Relaxed structures from a DFT study of an adatom of S on free-standing monolayer h-BN

They can include metastable forms and reference structures, such as a clean host or a free molecule. Learned potentials proposed many of the starting structures, and made any amorphous part.

A slab (B81N81S, charge +2), relaxed in r2SCAN+rVV10:
163
Lattice="22.4948 0 0 -11.2474 19.4811 0 0 0 16" pbc="T T F"
B 2.512 0.004 6.948
B 5.004 0.001 6.894
B 7.5 0 6.873
B 9.998 0 6.867
B 12.497 0 6.873
B 14.992 0.001 6.894
B 17.484 0.004 6.947
N 2.503 1.444 6.937
N 5.001 1.444 6.892
N 7.5 1.443 6.872
N 9.998 1.443 6.865
N 12.497 1.443 6.87
N 14.995 1.444 6.889
N 17.493 1.444 6.933
B 1.26 2.173 6.95
B 3.754 2.167 6.907
B 6.251 2.166 6.879
B 8.749 2.164 6.867
B 11.247 2.164 6.866
B 13.745 2.166 6.876
B 16.242 2.167 6.902
B 18.736 2.173 6.946
N -1.249 3.606 6.94
N 1.252 3.61 6.917
N 3.751 3.609 6.894
N 6.25 3.608 6.876
N 8.749 3.608 6.866
N 11.247 3.608 6.864
N 13.746 3.608 6.87
N 16.245 3.609 6.888
N 18.744 3.61 6.912
B -2.501 4.331 6.916
B 0.002 4.331 6.918
B 2.503 4.332 6.898
B 5.002 4.33 6.881
B 7.499 4.329 6.869
B 9.998 4.33 6.864
B 12.497 4.329 6.865
B 14.994 4.33 6.874
B 17.493 4.332 6.892
N -2.499 5.772 6.893
N 0.001 5.772 6.896
N 2.501 5.773 6.886
N 5 5.773 6.875
N 7.499 5.772 6.867
N 9.998 5.772 6.863
N 12.497 5.772 6.863
N 14.996 5.773 6.867
N 17.496 5.773 6.878
B -3.75 6.494 6.88
B -1.249 6.494 6.889
B 1.251 6.494 6.886
B 3.75 6.494 6.878
B 6.249 6.494 6.87
B 8.749 6.493 6.865
B 11.247 6.493 6.863
B 13.747 6.494 6.863
B 16.246 6.494 6.87
N -3.749 7.937 6.871
N -1.249 7.936 6.877
N 1.25 7.937 6.877
N 3.75 7.937 6.874
N 6.249 7.936 6.87
N 8.748 7.936 6.867
N 11.248 7.936 6.864
N 13.747 7.936 6.862
N 16.247 7.937 6.865
B -4.998 8.659 6.866
B -2.499 8.658 6.872
B 0 8.658 6.875
B 2.5 8.659 6.874
B 5 8.658 6.872
B 7.498 8.657 6.87
B 9.998 8.657 6.868
B 12.498 8.657 6.865
B 14.996 8.658 6.863
N -4.998 10.101 6.864
N -2.499 10.101 6.867
N 0 10.101 6.87
N 2.5 10.101 6.873
N 4.999 10.101 6.875
N 7.498 10.1 6.876
N 9.998 10.1 6.875
N 12.498 10.1 6.869
N 14.997 10.101 6.865
B -6.247 10.822 6.866
B -3.749 10.822 6.865
B -1.249 10.823 6.868
B 1.25 10.822 6.871
B 3.749 10.822 6.875
B 6.249 10.822 6.879
B 8.749 10.82 6.881
B 11.248 10.82 6.878
B 13.748 10.822 6.87
N -6.248 12.266 6.87
N -3.749 12.266 6.866
N -1.249 12.266 6.867
N 1.25 12.266 6.872
N 3.749 12.266 6.879
N 6.248 12.264 6.888
N 8.748 12.264 6.895
N 11.248 12.264 6.892
N 13.748 12.264 6.879
B -7.498 12.986 6.879
B -4.998 12.988 6.869
B -2.499 12.987 6.866
B 0 12.987 6.869
B 2.5 12.988 6.877
B 4.999 12.986 6.889
B 7.497 12.983 6.9
B 9.998 12.981 6.908
B 12.499 12.983 6.893
N -7.498 14.43 6.891
N -4.999 14.43 6.873
N -2.499 14.43 6.867
N 0 14.43 6.87
N 2.5 14.43 6.881
N 5 14.43 6.9
N 7.498 14.427 6.92
N 9.998 14.427 6.939
N 12.499 14.427 6.914
B -8.747 15.149 6.914
B 6.248 15.149 6.922
B 11.25 15.139 6.949
B -6.247 15.151 6.885
B -3.749 15.151 6.87
B -1.249 15.152 6.868
B 1.25 15.151 6.875
B 3.749 15.151 6.893
N -8.749 16.595 6.937
N -6.248 16.595 6.891
N -3.749 16.595 6.872
N -1.249 16.595 6.868
N 1.25 16.595 6.875
N 3.75 16.595 6.897
N 6.25 16.595 6.943
B -7.495 17.317 6.914
B -4.998 17.317 6.881
B -2.498 17.316 6.869
B 0 17.316 6.87
B 2.499 17.317 6.884
B 4.996 17.317 6.919
N -7.495 18.76 6.914
N -4.997 18.759 6.881
N -2.499 18.759 6.868
N 0 18.759 6.869
N 2.498 18.759 6.882
N 4.996 18.76 6.915
N 0.004 1.448 7.004
N 19.992 1.448 7.001
B -1.249 2.173 6.99
B 8.746 15.139 6.953
N 8.746 16.589 7.007
N 11.251 16.589 7.004
B -9.99 17.312 6.989
B 7.491 17.312 6.993
N -9.991 18.76 7.002
N 7.492 18.76 7.003
B 0.051 0.029 7.105
B 19.945 0.029 7.102
B 9.998 17.258 7.107
N 9.998 18.76 7.285
S 10.003 18.755 9.138

A slab (B81N81S, charge +2), relaxed in r2SCAN+rVV10:
163
Lattice="22.4948 0 0 -11.2474 19.4811 0 0 0 16" pbc="T T F"
B 7.5 -0.002 6.845
B 9.998 -0.001 6.829
B 12.497 -0.002 6.845
N 7.5 1.441 6.85
N 9.998 1.441 6.831
N 12.497 1.441 6.845
B 8.749 2.163 6.841
B 11.247 2.163 6.837
N 8.749 3.606 6.847
N 11.248 3.606 6.841
B 9.998 4.328 6.846
B -2.498 12.985 6.849
N -2.499 14.428 6.839
N 0.001 14.428 6.846
B -3.749 15.15 6.843
B -1.249 15.15 6.836
N -3.749 16.593 6.84
N -1.249 16.593 6.829
N 1.25 16.593 6.848
B -2.498 17.314 6.831
B 0 17.314 6.834
N -2.499 18.758 6.83
N 0 18.758 6.831
B 5.004 -0.001 6.892
B 14.993 -0.001 6.89
N 5.001 1.442 6.897
N 14.995 1.442 6.889
B 3.755 2.165 6.93
B 6.251 2.164 6.874
B 13.746 2.164 6.864
B 16.242 2.165 6.918
N 3.751 3.607 6.925
N 6.25 3.606 6.878
N 13.746 3.606 6.863
N 16.245 3.607 6.907
B 2.503 4.331 6.941
B 5.002 4.328 6.901
B 7.499 4.327 6.864
B 12.497 4.327 6.852
B 14.995 4.328 6.881
B 17.493 4.331 6.923
N -2.499 5.77 6.94
N 0.001 5.77 6.949
N 2.501 5.771 6.931
N 5 5.771 6.901
N 7.499 5.77 6.872
N 9.998 5.77 6.854
N 12.497 5.77 6.856
N 14.997 5.771 6.877
N 17.496 5.771 6.909
B -3.75 6.492 6.916
B -1.249 6.493 6.936
B 1.251 6.492 6.933
B 3.75 6.492 6.914
B 6.25 6.492 6.888
B 8.749 6.491 6.867
B 11.247 6.491 6.858
B 13.747 6.492 6.866
B 16.246 6.492 6.888
N -3.749 7.935 6.898
N -1.249 7.935 6.914
N 1.25 7.935 6.917
N 3.75 7.935 6.908
N 6.249 7.935 6.893
N 8.748 7.934 6.877
N 11.248 7.934 6.868
N 13.747 7.935 6.868
N 16.247 7.935 6.88
B -4.998 8.657 6.883
B -2.498 8.656 6.897
B 0 8.656 6.907
B 2.5 8.657 6.908
B 5 8.656 6.901
B 7.498 8.655 6.889
B 9.998 8.656 6.878
B 12.498 8.655 6.871
B 14.997 8.656 6.873
N -4.998 10.099 6.871
N -2.499 10.099 6.878
N 0 10.099 6.888
N 2.5 10.099 6.897
N 4.999 10.099 6.901
N 7.498 10.098 6.899
N 9.998 10.098 6.891
N 12.498 10.098 6.88
N 14.997 10.099 6.872
B -6.247 10.82 6.869
B -3.749 10.821 6.868
B -1.249 10.822 6.874
B 1.25 10.821 6.886
B 3.749 10.82 6.897
B 6.249 10.82 6.903
B 8.749 10.818 6.902
B 11.248 10.818 6.893
B 13.748 10.82 6.879
N -6.248 12.264 6.867
N -3.749 12.264 6.855
N -1.249 12.264 6.858
N 1.25 12.264 6.873
N 3.749 12.264 6.893
N 6.248 12.262 6.91
N 8.748 12.262 6.919
N 11.248 12.262 6.91
N 13.748 12.263 6.887
B -7.498 12.984 6.88
B -4.998 12.986 6.858
B 0 12.985 6.858
B 2.5 12.986 6.879
B 4.999 12.984 6.904
B 7.497 12.981 6.923
B 9.998 12.979 6.93
B 12.499 12.981 6.907
N -7.498 14.429 6.889
N -4.999 14.429 6.855
N 2.5 14.429 6.873
N 5 14.428 6.91
N 7.498 14.425 6.942
N 12.499 14.425 6.929
B -8.746 15.147 6.922
B -6.247 15.15 6.874
B 1.251 15.15 6.855
B 3.749 15.15 6.892
B 6.248 15.147 6.938
N -8.749 16.594 6.947
N -6.248 16.594 6.879
N 3.75 16.593 6.892
B -7.495 17.315 6.916
B -4.998 17.315 6.858
B 2.499 17.315 6.867
B 4.997 17.315 6.925
N -7.495 18.758 6.921
N -4.997 18.758 6.861
N 2.499 18.758 6.864
N 4.996 18.758 6.923
B 2.512 0.002 6.971
B 17.484 0.003 6.968
N 2.503 1.443 6.97
N 17.494 1.443 6.96
N 19.992 1.446 7.047
B -1.249 2.171 7.042
B 1.261 2.171 6.995
B 18.736 2.171 6.985
N -1.249 3.605 6.996
N 1.252 3.608 6.968
N 18.744 3.608 6.955
B -2.5 4.329 6.966
B 0.002 4.329 6.973
N 9.998 14.425 6.963
B 8.746 15.137 6.977
B 11.251 15.137 6.971
N 6.25 16.594 6.958
N 8.745 16.586 7.035
N 11.251 16.586 7.03
B -9.99 17.31 7.011
B 7.491 17.31 7.016
N -9.99 18.758 7.031
N 7.492 18.758 7.03
B 0.052 0.027 7.142
B 19.945 0.027 7.138
N 0.005 1.446 7.053
B 9.998 17.256 7.139
N 9.998 18.757 7.32
S 10.006 18.727 9.171

A slab (B81N81S, charge +2, net moment 2 μB), relaxed in r2SCAN+rVV10:
163
Lattice="22.4948 0 0 -11.2474 19.4811 0 0 0 16" pbc="T T F"
B 7.5 0 6.839
B 9.998 0.001 6.826
B 12.496 0 6.838
N 7.499 1.443 6.835
N 9.998 1.443 6.821
N 12.496 1.443 6.83
B 6.252 2.166 6.849
B 8.75 2.164 6.824
B 11.246 2.164 6.82
B 13.744 2.167 6.838
N 6.249 3.608 6.842
N 8.748 3.607 6.82
N 11.247 3.608 6.815
N 13.746 3.608 6.827
B 7.499 4.329 6.828
B 9.998 4.33 6.815
B 12.497 4.329 6.817
B 14.993 4.33 6.834
N 5 5.772 6.846
N 7.499 5.772 6.827
N 9.998 5.772 6.815
N 12.497 5.772 6.813
N 14.996 5.773 6.824
N 17.495 5.773 6.846
B 6.249 6.495 6.835
B 8.749 6.493 6.821
B 11.246 6.493 6.814
B 13.746 6.495 6.816
B 16.246 6.494 6.83
N -3.749 7.936 6.838
N 3.75 7.937 6.847
N 6.249 7.936 6.837
N 8.748 7.936 6.827
N 11.247 7.936 6.819
N 13.747 7.936 6.817
N 16.246 7.937 6.824
B -4.999 8.659 6.828
B -2.499 8.658 6.84
B 0 8.658 6.849
B 2.5 8.659 6.849
B 5 8.657 6.844
B 7.498 8.656 6.837
B 9.998 8.657 6.829
B 12.498 8.656 6.821
B 14.996 8.657 6.821
N -4.998 10.101 6.826
N -2.499 10.101 6.833
N 0 10.101 6.841
N 2.5 10.101 6.847
N 7.498 10.1 6.849
N 9.998 10.099 6.843
N 12.498 10.1 6.832
N 14.997 10.101 6.826
B -6.247 10.822 6.828
B -3.75 10.822 6.829
B -1.249 10.824 6.835
B 1.251 10.822 6.844
B 11.247 10.818 6.847
B 13.747 10.821 6.835
N -6.248 12.266 6.836
N -3.749 12.266 6.83
N -1.249 12.266 6.833
N 1.251 12.266 6.844
B -4.999 12.988 6.836
B -2.498 12.987 6.831
B 0 12.987 6.838
N -4.999 14.431 6.844
N -2.499 14.43 6.832
N 0.001 14.43 6.838
B -3.75 15.151 6.838
B -1.249 15.153 6.834
B 1.251 15.152 6.849
N -3.749 16.595 6.84
N -1.249 16.595 6.832
N 1.251 16.595 6.848
B -2.498 17.316 6.833
B -0.001 17.316 6.836
N -2.499 18.759 6.831
N 0 18.759 6.831
B 5.005 0.001 6.879
B 14.99 0.002 6.876
N 2.502 1.444 6.941
N 5 1.443 6.874
N 14.994 1.444 6.862
N 17.493 1.445 6.923
B 3.757 2.168 6.896
B 16.239 2.169 6.878
B 18.732 2.175 6.936
N -1.25 3.605 6.945
N 1.252 3.609 6.919
N 3.751 3.608 6.879
N 16.244 3.609 6.856
N 18.743 3.61 6.897
B -2.503 4.333 6.905
B 0.002 4.333 6.918
B 2.504 4.334 6.888
B 5.003 4.33 6.854
B 17.491 4.334 6.864
N -2.5 5.771 6.874
N 0 5.771 6.885
N 2.5 5.772 6.869
B -3.751 6.494 6.851
B -1.25 6.495 6.871
B 1.252 6.494 6.869
B 3.75 6.494 6.853
N -1.249 7.935 6.852
N 1.25 7.936 6.854
N 4.999 10.101 6.85
B 3.749 10.822 6.852
B 6.249 10.821 6.857
B 8.749 10.818 6.857
N 3.75 12.266 6.86
N 6.249 12.264 6.875
N 8.748 12.263 6.882
N 11.248 12.263 6.87
N 13.747 12.264 6.851
B -7.498 12.985 6.852
B 2.5 12.988 6.855
B 5 12.985 6.877
B 7.497 12.98 6.893
B 9.998 12.978 6.895
B 12.499 12.98 6.873
N -7.499 14.43 6.872
N 2.501 14.431 6.861
N 5.001 14.431 6.895
N 7.499 14.427 6.927
N 9.998 14.426 6.937
N 12.498 14.427 6.903
B -8.746 15.147 6.905
B 6.248 15.148 6.928
B 11.251 15.134 6.945
B -6.247 15.15 6.864
B 3.749 15.151 6.882
N -8.749 16.595 6.941
N -6.249 16.595 6.876
N 3.751 16.596 6.888
B -7.494 17.316 6.911
B -4.997 17.317 6.857
B 2.499 17.318 6.864
B 4.996 17.318 6.921
N -7.496 18.76 6.912
N -4.998 18.76 6.856
N 2.499 18.76 6.857
N 4.996 18.761 6.913
B 2.516 0.005 6.957
B 17.48 0.007 6.951
N 0.003 1.446 7.039
N 19.991 1.449 7.005
B -1.253 2.177 7.006
B 1.263 2.176 6.961
B 8.747 15.134 6.964
N 6.252 16.597 6.957
N 8.748 16.589 7.04
N 11.251 16.588 7.008
B -9.988 17.307 7.004
B 7.489 17.311 7.018
N -9.993 18.76 7.034
N 7.493 18.762 7.031
B 0.058 0.033 7.128
B 19.938 0.037 7.118
B 10.002 17.248 7.122
N 9.991 18.757 7.364
S 10.03 18.782 9.187

A slab (B81N81S, charge +1, net moment 1 μB), relaxed in r2SCAN+rVV10:
163
Lattice="22.4948 0 0 -11.2474 19.4811 0 0 0 16" pbc="T T F"
B 7.501 0.001 6.838
B 9.998 0.001 6.825
B 12.496 0.001 6.837
N 7.5 1.443 6.831
N 9.998 1.443 6.821
N 12.497 1.443 6.834
B 6.253 2.167 6.842
B 8.75 2.165 6.822
B 11.246 2.165 6.825
B 13.744 2.167 6.849
N 6.25 3.608 6.834
N 8.749 3.608 6.819
N 11.248 3.608 6.823
N 13.746 3.608 6.845
B 5.003 4.331 6.844
B 7.5 4.33 6.823
B 9.998 4.33 6.819
B 12.496 4.33 6.831
N 5 5.773 6.835
N 7.499 5.772 6.821
N 9.998 5.772 6.82
N 12.497 5.772 6.831
B 3.751 6.495 6.842
B 6.25 6.495 6.826
B 8.749 6.493 6.821
B 11.247 6.493 6.826
B 13.746 6.494 6.841
N 3.75 7.937 6.835
N 6.249 7.937 6.826
N 8.749 7.936 6.826
N 11.248 7.936 6.832
N 13.747 7.936 6.842
B 2.5 8.659 6.839
B 5 8.658 6.831
B 7.498 8.657 6.83
B 9.998 8.657 6.835
B 12.498 8.656 6.842
B 14.996 8.657 6.849
N -2.499 10.1 6.848
N 0 10.1 6.841
N 2.5 10.101 6.835
N 4.999 10.101 6.835
N 7.499 10.1 6.84
N 9.998 10.1 6.849
B -3.749 10.822 6.849
B -1.249 10.823 6.842
B 1.251 10.822 6.837
B 3.749 10.822 6.837
B 6.249 10.821 6.843
N -3.749 12.266 6.847
N -1.25 12.266 6.837
N 1.25 12.266 6.835
N 3.75 12.266 6.842
B -2.499 12.987 6.84
B 0 12.987 6.834
B 2.5 12.987 6.84
N -2.5 14.431 6.838
N 0.001 14.43 6.833
N 2.501 14.431 6.845
B -3.749 15.152 6.848
B -1.249 15.152 6.833
B 1.25 15.152 6.838
N -3.749 16.595 6.845
N -1.249 16.595 6.831
N 1.25 16.595 6.838
B -2.498 17.317 6.834
B -0.001 17.316 6.831
N -2.499 18.76 6.83
N 0 18.76 6.829
B 2.515 0.006 6.943
B 5.006 0.002 6.874
B 14.99 0.002 6.874
B 17.481 0.005 6.945
N 2.503 1.445 6.926
N 5.001 1.444 6.864
N 14.995 1.444 6.871
N 17.494 1.444 6.94
B 1.263 2.174 6.947
B 3.757 2.169 6.884
B 16.239 2.168 6.897
N 1.253 3.609 6.911
N 3.752 3.609 6.867
N 16.245 3.608 6.884
N 18.744 3.608 6.928
B -2.502 4.332 6.929
B 0.004 4.332 6.918
B 2.505 4.333 6.877
B 14.993 4.331 6.859
B 17.491 4.333 6.895
N -2.499 5.77 6.896
N 0.001 5.77 6.888
N 2.501 5.772 6.86
N 14.996 5.772 6.852
N 17.495 5.772 6.877
B -3.751 6.494 6.879
B -1.249 6.495 6.883
B 1.252 6.494 6.865
B 16.245 6.495 6.86
N -3.749 7.936 6.863
N -1.249 7.935 6.863
N 1.25 7.936 6.85
N 16.246 7.936 6.854
B -4.999 8.659 6.856
B -2.499 8.658 6.858
B 0 8.658 6.851
N -4.999 10.101 6.852
N 12.497 10.1 6.854
N 14.997 10.101 6.854
B -6.248 10.822 6.856
B 8.748 10.818 6.854
B 11.247 10.818 6.862
B 13.747 10.821 6.861
N -6.249 12.266 6.862
N 6.249 12.265 6.857
N 8.748 12.264 6.877
N 11.248 12.264 6.887
N 13.747 12.265 6.878
B -7.498 12.985 6.878
B -4.999 12.987 6.857
B 4.999 12.985 6.857
B 7.497 12.981 6.879
B 9.998 12.979 6.901
B 12.499 12.981 6.897
N -7.5 14.431 6.896
N -5 14.431 6.86
N 5 14.431 6.873
N 7.498 14.428 6.907
N 9.998 14.428 6.943
N 12.497 14.428 6.929
B -8.746 15.148 6.928
B 6.246 15.148 6.906
B -6.247 15.151 6.881
B 3.748 15.151 6.863
N -6.249 16.596 6.884
N 3.75 16.596 6.87
N 6.25 16.596 6.935
B -7.493 17.318 6.915
B -4.997 17.318 6.861
B 2.498 17.317 6.853
B 4.994 17.317 6.903
N -7.495 18.761 6.906
N -4.998 18.76 6.855
N 2.499 18.76 6.852
N 4.997 18.76 6.902
N 0.005 1.447 7.015
N 19.992 1.446 7.041
B -1.247 2.174 7.013
B 18.733 2.174 6.966
N -1.249 3.604 6.955
B 8.745 15.136 6.951
B 11.25 15.135 6.968
N -8.75 16.596 6.953
N 8.746 16.59 7.015
N 11.248 16.59 7.042
B -9.987 17.314 7.012
B 7.488 17.311 6.995
N -9.991 18.761 7.009
N 7.493 18.76 7.007
B 0.057 0.032 7.118
B 19.938 0.028 7.124
B 9.995 17.253 7.127
N 10.002 18.763 7.346
S 9.995 18.75 9.181

A slab (B81N81S), relaxed in r2SCAN+rVV10:
163
Lattice="22.4948 0 0 -11.2474 19.4811 0 0 0 16" pbc="T T F"
B 5.002 0.001 6.926
B 7.5 0 6.905
B 9.998 0 6.901
B 12.497 0 6.909
B 14.994 0.001 6.932
N 5.001 1.443 6.925
N 7.499 1.443 6.904
N 9.998 1.443 6.899
N 12.497 1.443 6.905
N 14.996 1.443 6.927
B 3.752 2.166 6.939
B 6.25 2.165 6.91
B 8.749 2.165 6.898
B 11.247 2.165 6.898
B 13.746 2.165 6.91
B 16.244 2.166 6.939
N 1.252 3.61 6.936
N 3.751 3.608 6.92
N 6.25 3.608 6.903
N 8.749 3.608 6.893
N 11.248 3.608 6.892
N 13.747 3.608 6.9
N 16.246 3.608 6.917
N 18.745 3.61 6.934
B -2.5 4.33 6.93
B 0.001 4.33 6.931
B 2.502 4.331 6.919
B 5 4.33 6.906
B 7.499 4.329 6.895
B 9.998 4.329 6.889
B 12.497 4.329 6.891
B 14.996 4.33 6.901
B 17.495 4.331 6.914
N -2.499 5.772 6.903
N 0 5.772 6.906
N 2.5 5.773 6.901
N 5 5.772 6.895
N 7.499 5.772 6.888
N 9.998 5.772 6.884
N 12.497 5.772 6.883
N 14.997 5.772 6.887
N 17.496 5.773 6.894
B -3.749 6.494 6.891
B -1.249 6.494 6.897
B 1.251 6.494 6.897
B 3.75 6.494 6.894
B 6.249 6.494 6.889
B 8.749 6.493 6.885
B 11.248 6.493 6.881
B 13.747 6.494 6.881
B 16.246 6.494 6.885
N -3.749 7.937 6.878
N -1.249 7.936 6.883
N 1.25 7.937 6.886
N 3.75 7.937 6.887
N 6.249 7.937 6.886
N 8.748 7.936 6.883
N 11.248 7.936 6.879
N 13.747 7.937 6.875
N 16.247 7.937 6.875
B -4.999 8.658 6.874
B -2.499 8.658 6.878
B 0 8.658 6.882
B 2.5 8.658 6.886
B 4.999 8.658 6.887
B 7.499 8.658 6.887
B 9.998 8.658 6.883
B 12.497 8.658 6.878
B 14.997 8.658 6.874
N -4.998 10.101 6.871
N -2.499 10.101 6.873
N 0 10.101 6.878
N 2.5 10.101 6.885
N 4.999 10.101 6.89
N 7.498 10.101 6.892
N 9.998 10.1 6.89
N 12.498 10.101 6.881
N 14.997 10.101 6.874
B -6.248 10.823 6.874
B -3.749 10.823 6.872
B -1.249 10.823 6.876
B 1.25 10.823 6.883
B 3.749 10.822 6.891
B 6.249 10.822 6.897
B 8.748 10.821 6.899
B 11.248 10.821 6.893
B 13.747 10.822 6.881
N -6.248 12.266 6.878
N -3.749 12.266 6.874
N -1.249 12.266 6.877
N 1.25 12.266 6.886
N 3.749 12.266 6.898
N 6.248 12.265 6.908
N 8.748 12.264 6.917
N 11.248 12.264 6.91
N 13.748 12.265 6.891
B -7.498 12.987 6.891
B -4.998 12.987 6.88
B -2.499 12.987 6.878
B 0 12.987 6.884
B 2.5 12.987 6.896
B 4.999 12.987 6.91
B 7.498 12.985 6.923
B 9.998 12.985 6.931
B 12.498 12.985 6.91
N -7.498 14.43 6.905
N -4.999 14.43 6.888
N -2.499 14.43 6.883
N 0 14.43 6.89
N 2.5 14.43 6.905
N 4.999 14.43 6.924
N 7.497 14.428 6.945
N 12.499 14.428 6.932
B -8.747 15.15 6.931
B -6.248 15.152 6.902
B -3.749 15.152 6.889
B -1.249 15.152 6.889
B 1.25 15.152 6.9
B 3.749 15.152 6.92
B 6.248 15.15 6.947
N -6.248 16.595 6.913
N -3.749 16.595 6.896
N -1.249 16.595 6.895
N 1.25 16.595 6.906
N 3.749 16.595 6.928
B -7.496 17.317 6.937
B -4.998 17.317 6.906
B -2.499 17.316 6.897
B 0 17.316 6.901
B 2.499 17.316 6.918
N -7.495 18.76 6.942
N -4.997 18.76 6.911
N -2.499 18.759 6.9
N 0 18.759 6.903
N 2.499 18.759 6.919
B 2.507 0.002 6.979
B 17.489 0.002 6.984
N 0.004 1.45 7.022
N 2.502 1.444 6.971
N 17.494 1.444 6.972
N 19.992 1.45 7.023
B -1.249 2.169 7.006
B 1.255 2.17 6.976
B 18.741 2.17 6.976
N -1.249 3.607 6.95
N 9.998 14.427 6.968
B 8.746 15.145 6.981
B 11.25 15.145 6.974
N -8.748 16.595 6.954
N 6.249 16.595 6.968
N 8.744 16.588 7.028
N 11.252 16.588 7.023
B -9.994 17.314 7.008
B 4.998 17.317 6.951
B 7.495 17.314 7.017
N -9.989 18.759 7.024
N 4.996 18.76 6.951
N 7.491 18.759 7.029
B 0.042 0.024 7.145
B 19.955 0.024 7.147
B 9.998 17.269 7.147
N 9.998 18.76 7.244
S 10.001 18.76 9.129

A slab (B81N81S), relaxed in HSE06:
163
Lattice="22.4557 0 0 -11.2278 19.4472 0 0 0 16" pbc="T T F"
B 9.98 0 6.845
N 9.98 1.441 6.841
B 8.733 2.161 6.844
B 11.228 2.161 6.842
N 8.733 3.601 6.837
N 11.228 3.601 6.834
B 7.486 4.322 6.846
B 9.98 4.322 6.831
B 12.475 4.322 6.838
N 7.485 5.762 6.839
N 9.98 5.762 6.826
N 12.475 5.762 6.828
N 14.97 5.762 6.847
B 6.238 6.482 6.847
B 8.733 6.482 6.832
B 11.228 6.482 6.826
B 13.723 6.482 6.832
B 16.218 6.483 6.85
N -3.742 7.923 6.844
N 6.238 7.923 6.844
N 8.733 7.923 6.836
N 11.228 7.923 6.83
N 13.723 7.923 6.827
N 16.218 7.923 6.833
B -4.99 8.643 6.833
B -2.495 8.643 6.84
B 0 8.643 6.847
B 2.495 8.643 6.85
B 4.99 8.643 6.849
B 7.485 8.643 6.846
B 9.98 8.643 6.841
B 12.475 8.643 6.833
B 14.97 8.643 6.83
N -4.99 10.084 6.825
N -2.495 10.083 6.825
N 0 10.083 6.832
N 2.495 10.084 6.842
N 12.476 10.083 6.848
N 14.971 10.084 6.833
B -6.238 10.804 6.833
B -3.742 10.804 6.824
B -1.247 10.804 6.826
B 1.248 10.804 6.836
N -6.238 12.245 6.843
N -3.743 12.245 6.824
N -1.247 12.245 6.822
N 1.248 12.245 6.836
B -4.99 12.965 6.839
B -2.495 12.965 6.825
B 0 12.965 6.831
N -2.495 14.405 6.83
N 0 14.405 6.835
B -3.743 15.126 6.844
B -1.247 15.126 6.834
N -1.247 16.566 6.839
B -2.495 17.286 6.846
B 0 17.286 6.849
N -2.495 18.727 6.848
N 0 18.727 6.849
B 4.992 0.001 6.917
B 7.486 0 6.863
B 12.475 0 6.864
B 14.968 0.001 6.918
N 4.991 1.441 6.912
N 7.486 1.441 6.859
N 12.475 1.441 6.857
N 14.969 1.441 6.909
B 3.745 2.162 6.942
B 6.239 2.161 6.879
B 13.722 2.161 6.874
B 16.216 2.162 6.936
N 3.744 3.602 6.914
N 6.238 3.602 6.867
N 13.723 3.601 6.858
N 16.217 3.602 6.904
B -2.496 4.323 6.945
B 0.001 4.323 6.949
B 2.497 4.323 6.919
B 4.991 4.322 6.88
B 14.97 4.322 6.868
B 17.464 4.323 6.909
N -2.495 5.762 6.898
N 0 5.762 6.904
N 2.496 5.763 6.887
N 4.991 5.762 6.862
N 17.465 5.763 6.874
B -3.743 6.482 6.871
B -1.247 6.482 6.886
B 1.248 6.482 6.882
B 3.743 6.483 6.867
N -1.247 7.922 6.854
N 1.248 7.923 6.856
N 3.743 7.923 6.852
N 4.99 10.084 6.853
N 7.485 10.083 6.861
N 9.98 10.083 6.861
B 3.743 10.804 6.852
B 6.238 10.803 6.867
B 8.733 10.803 6.877
B 11.228 10.803 6.871
B 13.723 10.803 6.851
N 3.743 12.245 6.861
N 6.238 12.244 6.89
N 8.733 12.243 6.913
N 11.228 12.243 6.906
N 13.723 12.244 6.874
B -7.485 12.965 6.871
B 2.495 12.965 6.854
B 4.99 12.964 6.887
B 7.485 12.963 6.921
B 9.98 12.962 6.939
B 12.476 12.963 6.911
N -7.485 14.405 6.897
N -4.99 14.406 6.852
N 2.496 14.406 6.864
N 4.991 14.405 6.911
B -8.732 15.124 6.944
B -6.238 15.126 6.883
B 1.248 15.126 6.853
B 3.743 15.126 6.896
N -6.238 16.566 6.9
N -3.743 16.566 6.853
N 1.248 16.566 6.859
N 3.743 16.566 6.909
B -7.484 17.287 6.946
B -4.99 17.287 6.879
B 2.495 17.287 6.885
N -4.989 18.727 6.883
N 2.494 18.727 6.887
B 2.502 0.002 7.01
B 17.459 0.002 7.011
N 2.498 1.442 6.997
N 17.463 1.442 6.994
B 1.253 2.166 7.011
B 18.708 2.166 7.008
N -1.247 3.601 6.981
N 1.249 3.604 6.957
N 18.712 3.603 6.951
N 7.484 14.403 6.96
N 9.98 14.402 6.996
N 12.477 14.403 6.951
B 6.237 15.124 6.954
B 8.731 15.119 7.013
B 11.23 15.119 7.009
N -8.733 16.566 6.979
N 6.238 16.566 6.986
B 4.989 17.287 6.953
N -7.482 18.727 6.955
N 4.988 18.727 6.958
N 0.004 1.448 7.075
N 19.957 1.448 7.074
B -1.247 2.165 7.053
N 8.729 16.559 7.077
N 11.232 16.559 7.074
B -9.976 17.284 7.052
B 7.481 17.284 7.056
N -9.972 18.727 7.074
N 7.477 18.727 7.076
B 0.041 0.023 7.2
B 19.92 0.023 7.2
B 9.981 17.24 7.202
N 9.98 18.727 7.303
S 9.983 18.726 9.178
